Relaxed structures: P63/mmc GaSe(0001) on R-3m Ge4As2Te7(0001)

4 cells of GaSe(0001) on 3 of Ge4As2Te7(0001), with [2-1-10] along [10-10]; the film is strained by −4.5% and −4.5% in the plane and +2.5% along its normal. The learned potential PET-MAD placed the film on the substrate, for up to three pairs of terminations. DFT then relaxed up to 6 Å on each side of the interface, with the rest of the substrate held and the rest of the film rigid, and the same atoms of each slab alone.

The interface (6 As, 24 Ga, 12 Ge, 24 Se and 21 Te atoms), relaxed in r2SCAN+rVV10:
87
Lattice="0 7.1746 0 -6.2134 -3.5873 0 0 0 60.48" pbc="T T F"
Te -6.212 -3.586 7.501
Te -4.141 0.001 7.501
Te -2.07 3.588 7.501
As -6.213 -1.195 9.037
As -2.07 -1.196 9.037
As -4.141 2.392 9.037
Te -4.138 -2.39 10.873
Te -6.209 1.198 10.873
Te -2.067 1.198 10.873
Ge -4.142 0 12.538
Ge 0 0 12.538
Ge -2.071 3.587 12.538
Te -2.071 -1.196 14.333
Te -4.142 2.392 14.333
Te 0 2.392 14.333
Ge -4.142 -2.392 16.046
Ge -2.071 1.196 16.046
Ge 0 4.783 16.046
Te -4.142 0 17.807
Te 0 0 17.807
Te -2.071 3.587 17.807
Ge -2.071 -1.196 19.567
Ge -4.142 2.392 19.567
Ge 0 2.392 19.567
Te -4.142 -2.392 21.28
Te -2.071 1.196 21.28
Te 0 4.783 21.28
Ge -4.142 0 23.076
Ge 0 0 23.076
Ge -2.071 3.587 23.076
Te -2.058 -1.187 24.753
Te -4.144 2.377 24.757
Te -0.017 2.401 24.756
As -4.145 -2.392 26.614
As -6.213 1.193 26.596
As -2.072 1.196 26.596
Te -4.138 -0.033 28.119
Te -6.186 3.602 28.116
Te -2.104 3.607 28.116
Se -4.26 -2.341 31.642
Se -1.172 -0.552 31.663
Se -4.264 1.268 31.664
Se -1.139 3.031 31.674
Ga -3.244 -0.543 32.889
Ga -0.11 1.23 32.896
Ga -3.219 3.054 32.897
Ga -0.121 4.84 32.899
Ga -3.23 -0.545 35.316
Ga -0.117 1.246 35.321
Ga -3.226 3.045 35.321
Ga -0.119 4.837 35.321
Se -4.262 -2.339 36.551
Se -1.156 -0.545 36.551
Se -4.262 1.249 36.551
Se -1.156 3.042 36.551
Se -3.224 -0.543 39.871
Se -0.117 1.25 39.871
Se -3.224 3.044 39.871
Se -0.117 4.838 39.871
Ga -4.258 -2.337 41.104
Ga -1.151 -0.543 41.104
Ga -4.258 1.25 41.104
Ga -1.151 3.044 41.104
Ga -4.254 -2.334 43.53
Ga -1.148 -0.54 43.53
Ga -4.254 1.253 43.53
Ga -1.148 3.047 43.53
Se -3.219 -0.54 44.767
Se -0.112 1.254 44.767
Se -3.219 3.047 44.767
Se -0.112 4.841 44.767
Se -4.258 -2.339 48.088
Se -1.151 -0.545 48.088
Se -4.258 1.248 48.088
Se -1.151 3.042 48.088
Ga -3.222 -0.546 49.324
Ga -0.115 1.248 49.324
Ga -3.222 3.041 49.324
Ga -0.115 4.835 49.324
Ga -3.232 -0.546 51.754
Ga -0.125 1.247 51.754
Ga -3.232 3.041 51.754
Ga -0.125 4.835 51.754
Se -4.267 -2.339 52.991
Se -1.16 -0.545 52.991
Se -4.267 1.248 52.991
Se -1.16 3.042 52.991

The strained slab of P63/mmc GaSe(0001) alone (24 Ga and 24 Se atoms), relaxed in r2SCAN+rVV10:
48
Lattice="0 7.1746 0 -6.2134 -3.5873 0 0 0 34.56" pbc="T T F"
Se -4.267 -2.337 6.609
Se -1.161 -0.543 6.609
Se -4.267 1.251 6.609
Se -1.161 3.045 6.609
Ga -3.232 -0.544 7.846
Ga -0.126 1.25 7.846
Ga -3.233 3.043 7.846
Ga -0.126 4.838 7.846
Ga -3.224 -0.544 10.275
Ga -0.117 1.25 10.276
Ga -3.224 3.044 10.276
Ga -0.117 4.837 10.275
Se -4.259 -2.336 11.512
Se -1.153 -0.543 11.512
Se -4.259 1.251 11.512
Se -1.153 3.045 11.512
Se -3.22 -0.541 14.831
Se -0.114 1.253 14.831
Se -3.22 3.046 14.831
Se -0.114 4.84 14.831
Ga -4.255 -2.335 16.065
Ga -1.148 -0.541 16.065
Ga -4.255 1.252 16.065
Ga -1.148 3.046 16.065
Ga -4.251 -2.332 18.491
Ga -1.145 -0.538 18.491
Ga -4.251 1.256 18.491
Ga -1.145 3.049 18.491
Se -3.216 -0.538 19.727
Se -0.109 1.256 19.727
Se -3.216 3.049 19.727
Se -0.109 4.843 19.727
Se -4.255 -2.337 23.049
Se -1.148 -0.543 23.049
Se -4.255 1.251 23.049
Se -1.148 3.044 23.049
Ga -3.219 -0.544 24.284
Ga -0.112 1.25 24.284
Ga -3.219 3.044 24.284
Ga -0.112 4.837 24.284
Ga -3.228 -0.544 26.715
Ga -0.122 1.25 26.715
Ga -3.228 3.043 26.715
Ga -0.122 4.837 26.715
Se -4.264 -2.337 27.951
Se -1.157 -0.543 27.951
Se -4.264 1.251 27.951
Se -1.157 3.044 27.951
